Relaxed structures from a DFT study of an O vacancy in amorphous In-Ga oxide (In:Ga = 3:1)

They can include metastable forms and reference structures, such as a clean host or a free molecule. Learned potentials proposed many of the starting structures, and made any amorphous part.

A periodic cell (Ga18In54O107, charge +2), relaxed in r2SCAN:
179
Lattice="13.272 0 0 0 13.272 0 0 0 13.272" pbc="T T T"
O 0.721 1.662 0.042
O 7.957 12.735 0.006
O 5.899 2.451 0.128
O 8.65 7.326 0.061
In 2.191 8.569 0.057
O 11.39 2.568 0.246
O 1.011 6.748 0.193
O 3.368 2.325 0.331
O 5.18 12.955 0.265
O 8.458 4.753 0.357
O 3.663 5.183 0.382
O 9.139 9.832 0.365
In 12.237 0.585 0.701
O 3.551 10.431 0.682
O 5.911 7.264 0.827
Ga 12.765 10.658 0.788
In 12.69 3.979 1.038
In 9.603 11.7 1.052
In 6.896 0.877 1.24
O 11.297 5.584 1.151
Ga 7.35 6.077 1.166
In 12.528 7.415 1.185
O 6.248 10.447 1.303
O 1.453 3.966 1.415
In 9.667 2.831 1.456
In 4.716 3.698 1.452
O 0.464 9.243 1.508
Ga 9.108 8.522 1.662
In 2 1.732 1.829
In 2.232 5.906 1.947
In 5.01 8.852 1.972
O 11.464 11.145 2.007
In 4.277 12.004 1.961
O 6.379 4.746 2.139
O 2.994 7.996 2.084
O 10.797 7.931 2.247
O 10.68 1.084 2.403
O 0.252 0.605 2.454
O 8.419 6.838 2.582
O 8.031 1.976 2.66
Ga 10.195 6.037 2.679
O 8.543 12.232 2.746
O 9.471 4.333 2.906
O 5.857 13.254 2.903
O 2.968 0.058 3.009
O 3.648 2.744 3.016
O 12.36 3.603 3.081
O 0.452 6.659 3.052
O 8.19 9.332 3.133
In 6.95 11.064 3.353
O 3.638 5.373 3.459
O 4.855 10.63 3.521
In 7.551 3.841 3.618
In 1.455 8.675 3.583
O 5.812 7.844 3.674
In 12.189 1.685 3.8
In 9.133 0.543 3.928
In 11.324 10.465 3.949
O 2.013 10.714 3.954
Ga 7.627 7.792 4.111
In 1.147 12.701 4.052
In 4.723 1.268 4.163
In 12.849 5.054 4.429
O 10.856 6.075 4.522
Ga 3.365 3.889 4.607
O 5.975 3.018 4.746
In 4.391 6.834 4.765
O 13.033 9.217 4.863
O 12.624 11.889 4.856
O 0.51 1.171 5.048
O 1.493 4.279 5.005
O 10.264 9.035 4.991
O 7.889 6.026 5.145
O 10.805 0.955 5.183
In 3.656 11.308 5.172
O 2.537 7.706 5.323
O 9.934 11.649 5.266
O 9.059 3.518 5.513
O 7.953 0.935 5.583
O 3.304 2.273 5.608
Ga 9.564 5.263 5.651
O 7.181 11.023 5.665
O 4.739 13.073 5.727
In 11.686 7.792 5.757
O 7.826 8.526 5.846
Ga 8.979 10.1 5.902
O 12.142 3.487 6.174
O 3.858 5.116 6.158
Ga 0.314 10.567 6.177
Ga 11.321 12.59 6.162
O 13.007 6.249 6.263
O 1.724 11.881 6.31
In 1.033 2.598 6.365
In 7.246 2.827 6.486
In 1.834 5.837 6.475
In 6.746 12.898 6.539
O 5.395 7.378 6.553
O 4.297 10.059 6.624
In 10.479 2.291 6.843
Ga 7.004 6.454 6.767
In 6.214 9.351 6.89
O 12.118 11.151 7.23
O 6.568 4.709 7.344
In 4.003 1.41 7.413
O 10.108 5.627 7.401
In 2.99 8.688 7.365
O 1.035 9.449 7.518
O 11.254 0.486 7.647
O 6.094 1.466 7.638
O 1.063 4.204 7.831
Ga 4.772 4.8 7.806
O 11.358 8.295 7.808
O 9.29 9.998 7.767
In 12.222 4.831 7.9
O 1.824 1.488 8.016
O 8.743 2.515 8.065
O 2.081 6.957 8.174
In 1.719 12.661 8.236
O 7.566 7.261 8.316
Ga 11.136 10.162 8.436
O 4.04 3.262 8.451
O 3.782 12.832 8.482
O 7.301 12.641 8.616
In 9.629 7.324 8.73
In 0.161 7.953 8.778
O 6.283 10.212 8.845
O 11.288 3.306 9.075
O 4.788 5.929 9.266
O 3.856 8.728 9.317
In 7.371 1.423 9.449
In 2.21 3.386 9.371
In 8.405 11.011 9.371
In 9.305 4.008 9.517
O 12.395 6.206 9.456
In 5.361 12.172 9.559
In 11.106 0.129 9.65
O 10.465 11.454 9.668
O 12.327 9.499 9.885
O 0.651 12.389 9.957
In 6.717 6.163 10.072
In 3.068 6.926 10.164
Ga 5.345 9.24 10.184
O 7.392 3.375 10.277
O 8.877 5.978 10.274
O 9.228 0.782 10.472
O 9.696 8.678 10.464
O 5.84 0.576 10.747
O 1.158 7.783 10.651
O 2.16 5.019 10.801
O 12.389 1.092 10.941
O 2.423 2.202 11.043
O 6.453 8.073 11.026
In 0.144 10.803 11.179
O 4.878 10.821 11.227
In 11.775 2.982 11.312
Ga 11.325 8.714 11.309
O 7.673 10.725 11.271
In 0.197 6.13 11.363
O 10.051 3.991 11.51
In 1.114 0.558 11.568
O 1.912 10.051 11.871
O 2.962 12.895 11.873
O 6.11 5.357 11.971
In 8.185 8.825 11.966
O 3.721 7.626 12.114
In 4.407 1.174 12.179
O 13.215 4.239 12.189
O 11.627 7.105 12.182
Ga 9.155 0.533 12.266
In 7.322 3.58 12.322
Ga 3.291 11.163 12.258
In 9.912 5.824 12.454
O 12.061 9.844 12.536
In 2.125 3.748 12.572
Ga 4.865 6.409 12.836
In 6.411 11.424 12.751
O 10.617 12.95 12.985
O 0.115 12.112 13.081
O 8.523 1.994 13.156

A periodic cell (Ga18In54O107, charge +2), relaxed in HSE06:
179
Lattice="13.272 0 0 0 13.272 0 0 0 13.272" pbc="T T T"
O 0.734 1.618 0.034
O 8.667 7.355 0.049
O 7.947 12.737 0.005
In 2.196 8.572 0.06
O 5.907 2.424 0.16
O 1.015 6.765 0.201
O 3.369 2.326 0.297
O 11.428 2.55 0.274
O 8.412 4.797 0.325
O 5.192 12.919 0.261
O 3.668 5.168 0.393
O 9.108 9.855 0.37
In 12.26 0.562 0.699
O 3.551 10.447 0.682
O 5.899 7.234 0.83
Ga 12.742 10.63 0.796
In 12.695 3.982 1.049
In 9.597 11.702 1.068
O 11.317 5.578 1.157
Ga 7.33 6.065 1.196
In 12.539 7.405 1.202
In 6.905 0.855 1.259
O 6.238 10.418 1.301
In 4.709 3.681 1.449
O 1.453 3.964 1.392
In 9.704 2.761 1.472
O 0.455 9.234 1.526
Ga 9.106 8.517 1.643
In 2.008 1.716 1.799
In 2.237 5.909 1.931
In 5.013 8.832 1.973
O 11.442 11.104 2.02
In 4.278 12 1.964
O 6.374 4.707 2.148
O 2.995 8.007 2.079
O 10.787 7.908 2.216
O 10.702 1.054 2.424
O 0.262 0.609 2.453
O 8.413 6.825 2.58
O 8.068 1.924 2.666
Ga 10.187 6.024 2.664
O 8.508 12.234 2.74
O 5.824 0.011 2.888
O 9.462 4.31 2.85
O 2.954 0.053 2.979
O 3.632 2.75 3.001
O 0.468 6.655 3.044
O 12.377 3.604 3.097
O 8.184 9.313 3.12
In 6.95 11.033 3.349
O 3.601 5.386 3.476
O 4.863 10.642 3.52
In 7.571 3.779 3.585
In 1.463 8.686 3.593
O 5.801 7.827 3.673
In 12.208 1.682 3.793
In 9.152 0.498 3.95
In 11.352 10.465 3.968
O 2.018 10.726 3.976
In 1.153 12.709 4.05
Ga 7.621 7.791 4.115
In 4.713 1.284 4.157
In 12.861 5.086 4.402
O 10.86 6.067 4.495
Ga 3.317 3.896 4.6
O 6.029 2.972 4.729
In 4.379 6.835 4.778
O 13.04 9.216 4.875
O 12.642 11.891 4.865
O 0.532 1.185 5.034
O 1.465 4.272 5.032
O 10.285 9.052 5.008
O 10.83 0.952 5.175
O 7.918 6.078 5.17
In 3.665 11.316 5.173
O 9.948 11.66 5.237
O 2.534 7.71 5.322
O 9.05 3.543 5.502
O 8.02 0.935 5.627
O 3.339 2.287 5.59
Ga 9.573 5.282 5.643
O 7.179 11.064 5.65
O 4.744 13.078 5.708
In 11.682 7.796 5.78
O 7.811 8.585 5.828
Ga 8.981 10.123 5.896
O 12.121 3.454 6.234
O 3.832 5.133 6.16
O 12.998 6.244 6.236
Ga 0.318 10.573 6.192
Ga 11.324 12.59 6.165
O 1.726 11.876 6.338
In 0.975 2.604 6.383
In 7.255 2.841 6.484
In 1.815 5.842 6.486
O 5.415 7.39 6.538
In 6.743 12.928 6.524
O 4.284 10.04 6.599
In 10.438 2.274 6.812
Ga 7.005 6.457 6.774
In 6.205 9.376 6.867
O 12.11 11.153 7.228
O 6.546 4.711 7.312
In 4.002 1.443 7.405
O 10.158 5.662 7.366
In 2.98 8.695 7.372
O 1.029 9.434 7.518
O 11.205 0.485 7.648
O 6.093 1.489 7.623
O 1.046 4.211 7.837
Ga 4.763 4.818 7.797
O 11.339 8.308 7.822
O 9.286 10.068 7.754
In 12.204 4.823 7.914
O 1.825 1.498 7.987
O 8.75 2.542 8.073
O 2.082 6.966 8.169
In 1.739 12.685 8.239
O 7.6 7.242 8.315
O 4.022 3.285 8.441
Ga 11.121 10.171 8.442
O 3.794 12.864 8.466
O 7.27 12.657 8.609
In 9.649 7.277 8.746
In 0.164 7.967 8.791
O 6.268 10.23 8.822
O 11.299 3.336 9.148
O 4.798 5.947 9.254
O 3.863 8.727 9.314
In 7.354 1.421 9.442
In 2.204 3.416 9.363
O 12.415 6.219 9.44
In 8.391 11.047 9.356
In 11.065 0.145 9.648
In 9.315 3.959 9.594
In 5.345 12.187 9.558
O 10.45 11.465 9.671
O 12.336 9.517 9.89
O 0.707 12.376 9.97
In 6.716 6.191 10.074
In 3.072 6.936 10.162
Ga 5.355 9.258 10.168
O 7.42 3.317 10.326
O 8.867 5.937 10.266
O 9.202 0.767 10.483
O 9.721 8.64 10.463
O 1.159 7.772 10.648
O 5.809 0.592 10.728
O 2.169 5.032 10.803
O 12.368 1.078 10.932
O 2.349 2.229 11.017
O 6.471 8.096 11.01
In 0.148 10.809 11.195
O 4.879 10.834 11.218
In 11.801 2.979 11.331
Ga 11.351 8.693 11.301
O 7.666 10.721 11.251
In 0.2 6.128 11.358
In 1.116 0.57 11.54
O 10.091 3.999 11.565
O 6.072 5.337 11.929
In 8.214 8.836 11.944
O 1.911 10.057 11.89
O 2.96 12.908 11.886
O 3.712 7.608 12.12
In 4.431 1.14 12.209
O 13.227 4.243 12.195
O 11.635 7.083 12.17
Ga 9.146 0.539 12.28
In 7.298 3.578 12.35
Ga 3.292 11.173 12.261
In 9.908 5.83 12.472
O 12.069 9.823 12.532
In 2.122 3.748 12.557
Ga 4.858 6.389 12.829
In 6.426 11.396 12.761
O 10.6 12.966 13.026
O 0.087 12.084 13.095
O 8.535 2.005 13.172

A periodic cell (Ga18In54O107, charge +2), relaxed in r2SCAN:
179
Lattice="13.272 0 0 0 13.272 0 0 0 13.272" pbc="T T T"
O 0.636 1.595 0.003
O 8.665 7.339 0.05
O 5.882 2.498 0.145
O 5.281 13.057 0.18
O 11.447 2.655 0.334
O 8.602 4.744 0.282
O 0.918 6.731 0.276
O 9.241 9.871 0.33
O 3.362 2.364 0.402
O 3.702 5.228 0.36
O 7.806 12.486 0.505
O 4.284 10.437 0.695
O 5.973 7.351 0.81
In 12.216 0.592 0.886
Ga 12.779 10.698 0.924
In 12.723 4.173 1.082
Ga 7.441 6.118 1.1
In 12.427 7.624 1.058
In 6.931 0.95 1.212
O 11.325 5.763 1.231
In 9.598 11.744 1.161
In 9.666 2.934 1.422
O 1.502 3.968 1.447
In 4.699 3.744 1.521
Ga 9.084 8.575 1.627
In 1.994 1.765 1.842
O 2.926 8.001 1.903
In 4.401 12.147 1.918
O 6.444 4.786 2.027
In 2.222 5.919 1.979
In 4.917 8.805 2.011
O 11.494 11.388 2.034
O 0.057 9.375 2.133
O 10.776 8.156 2.311
O 10.693 1.248 2.462
O 0.279 0.73 2.572
O 8.017 2.093 2.618
O 8.449 6.881 2.589
Ga 10.218 6.096 2.705
O 7.804 9.336 2.813
O 2.979 0.025 2.941
O 9.464 4.387 2.948
O 5.984 13.268 2.918
O 3.716 2.683 3.047
O 12.38 3.677 3.044
O 0.547 6.622 3.139
O 8.911 12.062 3.156
O 5.104 10.626 3.314
O 3.667 5.273 3.442
In 7.532 3.976 3.636
In 1.51 8.579 3.617
In 11.731 10.062 3.649
In 7.104 11.204 3.567
O 5.718 7.744 3.655
O 2.19 10.603 3.795
In 9.128 0.713 3.865
In 12.164 1.843 3.932
Ga 7.529 7.846 4.032
In 1.195 12.64 4.044
In 4.852 1.276 4.22
In 12.887 5.095 4.42
O 10.874 6.169 4.48
Ga 3.337 3.791 4.637
O 6.02 3.097 4.766
In 4.397 6.69 4.8
O 12.668 11.672 4.783
O 1.507 4.17 5.048
O 13.181 9.072 5.05
O 10.353 9.251 4.959
O 7.796 5.981 5.117
In 3.777 11.195 5.058
O 0.28 0.905 5.243
O 10.735 0.889 5.213
O 2.592 7.616 5.352
O 7.853 1.003 5.462
O 3.356 2.133 5.567
Ga 9.564 5.433 5.629
O 4.862 12.934 5.623
O 9.117 3.667 5.734
O 7.923 8.578 5.699
O 7.463 11.094 5.691
O 12.167 3.447 5.843
In 11.586 7.821 5.909
Ga 9.129 10.158 6.062
Ga 0.519 10.52 6.133
O 1.915 11.866 6.059
Ga 11.763 12.795 6.132
O 3.855 5.004 6.199
O 13.043 6.282 6.233
In 0.818 2.53 6.396
In 7.273 2.786 6.53
In 1.837 5.756 6.532
O 5.396 7.291 6.543
O 4.514 9.929 6.451
In 6.793 12.908 6.515
O 10.383 11.532 6.562
Ga 6.922 6.279 6.773
In 10.505 2.353 6.851
In 6.405 9.187 6.989
O 10.267 6.383 7.106
In 3.188 8.621 7.325
In 3.878 1.329 7.431
O 6.536 4.585 7.442
O 12.85 11.599 7.439
O 11.817 0.824 7.55
O 5.988 1.437 7.626
O 1.365 9.643 7.618
O 0.928 4.169 7.836
In 12.226 5.101 7.82
O 11.66 8.811 7.793
O 1.717 1.363 7.928
Ga 4.71 4.587 7.869
O 9.123 9.771 7.992
Ga 11.23 10.631 8.04
O 8.687 2.258 8.128
In 1.496 12.517 8.078
O 2.058 6.989 8.165
O 7.472 7.289 8.217
O 3.565 12.729 8.423
O 3.796 3.16 8.481
O 11.013 3.638 8.463
O 7.211 12.546 8.521
In 9.511 7.696 8.701
O 6.173 10.143 8.8
In 0.306 8.248 8.854
O 4.836 5.766 9.279
O 3.922 8.586 9.31
In 5.213 11.982 9.29
In 1.883 3.119 9.413
O 12.492 6.473 9.363
O 10.731 11.745 9.45
In 11.903 0.294 9.507
In 7.261 1.283 9.457
In 8.672 11.346 9.464
In 9.328 3.843 9.603
In 6.741 6.173 10.039
In 3.115 6.743 10.045
O 8.848 5.945 10.143
O 0.53 12.509 10.079
Ga 5.379 9.194 10.21
O 12.55 9.618 10.156
O 0.103 1.944 10.262
O 7.486 3.18 10.383
O 9.807 8.644 10.614
O 5.642 0.378 10.665
O 2.068 4.94 10.702
O 10.687 1.413 10.761
O 1.314 7.737 10.825
O 8.324 13.248 10.856
O 6.54 8.044 11.009
O 2.748 2.217 11.13
O 7.671 10.665 11.123
O 4.925 10.83 11.115
In 0.139 6.06 11.232
O 10.518 4.224 11.284
Ga 11.473 8.728 11.365
In 0.321 10.864 11.403
In 12 2.856 11.548
In 1.302 0.66 11.562
O 3.897 7.51 11.927
Ga 9.529 0.716 12.022
O 6.242 5.365 11.997
In 8.197 8.907 11.987
In 6.725 12.242 12.031
O 11.667 7.045 12.128
O 2.97 12.817 12.093
In 4.358 1.224 12.18
In 9.878 5.905 12.24
O 2.065 10.12 12.211
O 0.073 4.3 12.317
In 7.323 3.556 12.384
Ga 3.586 11.122 12.376
In 2.218 3.828 12.574
Ga 4.984 6.397 12.844
In 2.188 8.199 12.859
O 12.351 9.462 12.869
O 8.589 1.916 13.097
O 0.09 12.077 13.148
O 10.632 12.987 13.091

A periodic cell (Ga18In54O107, charge +2), relaxed in HSE06:
179
Lattice="13.272 0 0 0 13.272 0 0 0 13.272" pbc="T T T"
O 0.666 1.544 0.013
O 8.658 7.383 0.021
O 5.892 2.465 0.11
O 5.356 12.98 0.14
O 8.592 4.803 0.229
O 8.03 12.761 0.201
O 0.899 6.76 0.31
O 3.378 2.331 0.399
O 11.493 2.692 0.378
O 3.709 5.181 0.389
O 9.072 9.929 0.361
O 4.264 10.419 0.727
O 5.95 7.337 0.819
In 12.239 0.63 0.917
In 12.364 7.658 0.982
Ga 12.736 10.67 0.961
In 12.749 4.221 1.113
Ga 7.436 6.131 1.078
In 9.596 11.768 1.123
In 6.962 0.954 1.173
O 11.359 5.792 1.257
In 9.685 2.951 1.411
O 1.518 3.939 1.437
In 4.697 3.682 1.543
Ga 9.019 8.589 1.62
In 2.01 1.713 1.82
In 4.414 12.16 1.9
O 6.441 4.757 1.973
In 2.245 5.874 1.981
O 2.923 7.952 1.965
In 4.889 8.779 2.039
O 0.044 9.322 2.127
O 11.422 11.304 2.069
O 10.718 8.157 2.271
O 10.669 1.269 2.482
O 0.242 0.856 2.635
O 8.012 2.115 2.582
O 8.416 6.882 2.583
Ga 10.223 6.142 2.704
O 5.937 0.057 2.828
O 7.725 9.317 2.817
O 2.785 13.104 2.772
O 9.47 4.417 2.901
O 8.718 12.171 2.98
O 3.755 2.564 3.054
O 12.372 3.707 3.054
O 0.614 6.494 3.207
O 5.053 10.646 3.33
O 3.639 5.165 3.472
In 7.564 4.013 3.581
In 7.072 11.154 3.615
O 5.665 7.69 3.666
In 1.462 8.404 3.672
In 11.746 10.012 3.675
In 9.089 0.72 3.846
In 12.081 1.902 3.961
Ga 7.476 7.833 4.043
In 1.174 12.778 4.094
In 5.115 1.343 4.289
O 2.061 10.296 4.328
In 12.881 5.061 4.466
O 10.867 6.176 4.489
Ga 3.293 3.69 4.656
O 12.769 11.632 4.726
O 6.085 3.219 4.758
In 4.378 6.591 4.811
O 13.106 8.977 5.026
O 10.329 9.243 4.968
O 1.477 4.027 5.148
O 7.807 6.018 5.139
In 3.809 11.201 5.127
O 10.661 0.861 5.234
O 0.118 0.872 5.326
O 7.695 1.056 5.341
O 2.576 7.457 5.405
O 5.001 12.873 5.533
O 3.55 2.066 5.558
Ga 9.566 5.463 5.644
O 7.621 11.215 5.631
O 9.109 3.7 5.735
O 7.844 8.651 5.666
O 12.091 3.384 5.783
In 11.575 7.831 5.943
Ga 0.762 10.5 5.899
O 2.024 12.1 6.016
Ga 9.161 10.184 6.08
Ga 11.867 12.836 6.113
O 3.821 4.943 6.234
O 13.01 6.228 6.272
O 4.548 9.868 6.449
In 0.617 2.5 6.527
In 7.277 2.821 6.526
O 5.371 7.234 6.544
In 6.84 12.92 6.525
In 1.813 5.683 6.576
O 10.503 11.516 6.557
In 10.463 2.348 6.849
Ga 6.904 6.253 6.778
O 10.243 6.45 7.12
In 6.413 9.121 7.058
In 3.213 8.546 7.286
O 12.989 11.641 7.357
In 3.878 1.369 7.467
O 6.527 4.578 7.466
O 1.419 9.628 7.487
O 11.834 0.876 7.579
O 5.997 1.454 7.62
O 11.673 8.852 7.818
O 1.709 1.396 7.935
O 0.829 4.16 7.91
Ga 4.702 4.587 7.887
In 12.187 5.187 7.92
O 8.994 9.779 7.96
Ga 11.433 10.699 7.993
O 8.678 2.242 8.098
In 1.517 12.549 8.053
O 2.034 6.965 8.183
O 7.447 7.292 8.209
O 10.928 3.719 8.384
O 3.577 12.764 8.421
O 3.775 3.174 8.518
O 7.214 12.534 8.507
In 9.465 7.77 8.675
In 0.359 8.29 8.831
O 6.098 10.148 8.798
O 4.831 5.767 9.291
O 3.903 8.549 9.301
In 5.212 11.985 9.275
In 7.271 1.289 9.435
In 1.874 3.133 9.448
O 12.506 6.553 9.406
In 8.75 11.392 9.412
O 10.809 11.747 9.402
In 11.915 0.333 9.537
In 9.321 3.856 9.618
In 6.714 6.201 10.06
In 3.105 6.726 10.055
O 0.54 12.53 10.102
O 8.804 5.948 10.153
Ga 5.335 9.198 10.206
O 12.639 9.638 10.168
O 0.109 1.977 10.299
O 7.511 3.169 10.382
O 5.655 0.375 10.643
O 9.828 8.639 10.592
O 2.072 4.928 10.727
O 8.383 0.005 10.759
O 10.719 1.394 10.835
O 1.32 7.715 10.841
O 6.535 8.08 10.995
O 2.77 2.208 11.141
O 7.729 10.692 11.053
O 4.919 10.833 11.113
O 10.6 4.298 11.214
In 0.142 6.054 11.251
Ga 11.511 8.721 11.303
In 0.332 10.904 11.456
In 1.331 0.672 11.554
In 11.991 2.864 11.595
In 8.203 8.94 11.949
In 6.764 12.254 11.938
O 6.211 5.362 11.985
O 3.875 7.469 11.95
Ga 9.491 0.681 12.078
O 11.658 7.054 12.116
O 2.981 12.811 12.119
In 4.38 1.187 12.19
In 9.848 5.936 12.181
O 2.075 10.108 12.209
O 0.089 4.304 12.339
In 7.311 3.578 12.376
Ga 3.598 11.11 12.397
In 2.225 3.803 12.588
In 2.17 8.186 12.845
Ga 4.962 6.366 12.873
O 12.275 9.484 12.859
O 8.662 2.041 13.051
O 10.701 13.011 13.119
O 0.1 12.038 13.226

A periodic cell (Ga18In54O107, charge +2), relaxed in r2SCAN:
179
Lattice="13.272 0 0 0 13.272 0 0 0 13.272" pbc="T T T"
O 8.056 12.833 0.044
O 8.638 7.381 0.05
O 5.868 2.388 0.202
O 5.341 12.906 0.219
O 8.585 4.786 0.313
O 9.056 9.919 0.29
O 3.276 2.313 0.434
O 3.67 5.196 0.381
O 11.45 2.716 0.488
O 1.019 6.857 0.478
O 4.032 10.367 0.712
In 12.205 0.524 0.84
O 5.887 7.343 0.829
Ga 12.782 10.696 0.932
In 9.592 11.778 0.992
Ga 7.415 6.153 1.097
In 12.731 4.222 1.19
In 6.945 0.79 1.309
O 11.281 5.805 1.285
In 12.517 7.589 1.331
In 9.662 2.786 1.525
In 4.707 3.723 1.504
O 1.497 3.968 1.614
Ga 9.09 8.607 1.603
In 4.252 12.105 1.907
In 2.022 1.859 2.023
O 6.454 4.754 1.997
O 11.432 11.407 1.969
In 2.258 5.955 2.084
In 4.861 8.781 2.074
O 0.096 9.45 2.174
O 10.811 8.4 2.281
O 0.298 0.73 2.433
O 10.68 1.054 2.448
O 3.024 7.918 2.473
O 8.483 6.891 2.576
O 8.011 1.968 2.666
Ga 10.119 5.944 2.714
O 8.46 12.281 2.695
O 7.946 9.355 2.939
O 5.814 13.243 2.935
O 2.953 0.064 3.018
O 9.387 4.284 2.985
O 3.733 2.74 3.071
O 12.241 3.712 3.112
O 0.439 6.657 3.14
O 5.001 10.612 3.297
O 3.774 5.334 3.493
In 7.46 3.825 3.606
In 11.647 10.086 3.626
In 7.003 11.149 3.555
O 5.818 7.834 3.735
In 1.496 8.647 3.739
In 12.171 1.803 3.831
O 2.12 10.727 3.822
In 9.168 0.459 3.995
In 1.099 12.654 4.031
Ga 7.632 7.854 4.126
In 4.77 1.282 4.229
In 12.87 5.125 4.446
O 10.831 6.163 4.432
Ga 3.451 3.896 4.677
O 12.557 11.76 4.746
O 5.924 3.117 4.794
In 4.417 6.829 4.84
O 0.491 1.137 5.001
O 1.56 4.304 4.979
O 13.124 9.095 5.06
O 10.401 9.291 5.069
In 3.67 11.297 5.08
O 10.787 1.051 5.178
O 7.85 6.083 5.161
O 7.757 1.03 5.416
O 2.581 7.673 5.473
O 9.748 11.959 5.463
O 3.305 2.249 5.605
Ga 9.551 5.358 5.578
O 9.074 3.614 5.685
O 7.137 11.077 5.669
O 4.705 13.023 5.715
O 7.974 8.678 5.806
O 12.212 3.538 5.939
In 11.514 7.785 5.934
Ga 9.098 10.285 6.003
Ga 11.377 12.636 6.086
O 3.879 5.106 6.236
O 13.047 6.337 6.232
Ga 0.289 10.53 6.195
O 1.689 11.853 6.168
In 0.979 2.622 6.286
In 1.845 5.816 6.511
O 4.303 9.973 6.453
In 6.723 12.955 6.496
In 7.27 2.819 6.552
O 5.506 7.362 6.6
In 10.478 2.343 6.847
In 6.262 9.348 6.811
Ga 7.033 6.359 6.861
O 10.344 6.145 7.057
O 12.268 11.326 7.291
In 3.872 1.353 7.431
O 6.542 4.628 7.417
In 3.001 8.719 7.42
O 11.589 0.628 7.514
O 5.959 1.498 7.62
In 12.224 4.933 7.684
O 1.131 9.658 7.707
O 0.997 4.195 7.798
O 1.703 1.392 7.888
Ga 4.736 4.623 7.871
O 11.44 8.555 7.923
O 9.394 10.36 7.877
O 8.67 2.223 8.138
In 1.489 12.57 8.105
O 1.94 6.994 8.195
O 7.786 7.074 8.369
O 3.813 3.188 8.48
O 11.073 3.479 8.508
Ga 11.226 10.376 8.522
O 7.078 12.549 8.493
O 3.538 12.766 8.468
O 6.048 10.067 8.731
In 0.152 8.102 8.827
In 9.867 7.144 8.92
O 4.864 5.78 9.305
O 12.163 6.367 9.273
In 5.168 11.928 9.278
In 7.165 1.348 9.434
In 1.89 3.091 9.385
O 3.765 8.561 9.372
In 11.795 0.431 9.522
In 8.707 11.582 9.457
O 10.801 11.814 9.716
In 9.564 3.554 9.875
In 3.041 6.623 10.003
O 0.496 12.506 9.983
In 6.83 6.071 10.08
O 12.404 9.617 10.072
O 0.075 1.916 10.191
Ga 5.316 9.11 10.151
O 8.944 5.721 10.388
O 7.554 3.183 10.454
O 1.973 4.861 10.649
O 9.829 8.556 10.587
O 8.321 0.062 10.697
O 5.593 0.36 10.68
O 1.03 7.498 10.734
O 10.567 1.632 10.799
O 6.473 7.986 11.001
O 7.689 10.672 11.013
O 2.778 2.188 11.13
In 13.059 5.793 11.091
O 4.909 10.766 11.113
O 11.062 4.431 11.258
Ga 11.446 8.697 11.435
In 0.16 10.937 11.351
In 1.348 0.625 11.475
In 12.165 2.727 11.762
O 3.735 7.424 11.901
In 8.169 8.884 11.886
O 1.996 10.092 11.868
In 6.678 12.204 11.93
O 6.18 5.339 12.034
Ga 9.399 0.71 12.052
O 11.693 7.058 12.221
O 2.963 12.78 12.156
In 4.36 1.16 12.263
Ga 3.506 11.034 12.325
In 9.953 5.842 12.385
In 7.277 3.557 12.466
O 0.19 4.336 12.491
In 1.904 8.176 12.515
In 2.24 3.831 12.578
Ga 4.91 6.407 12.829
O 12.402 9.55 12.781
O 10.705 12.99 12.916
O 0.401 1.602 12.998
O 8.677 2.08 13.066
O 0.147 12.062 13.168
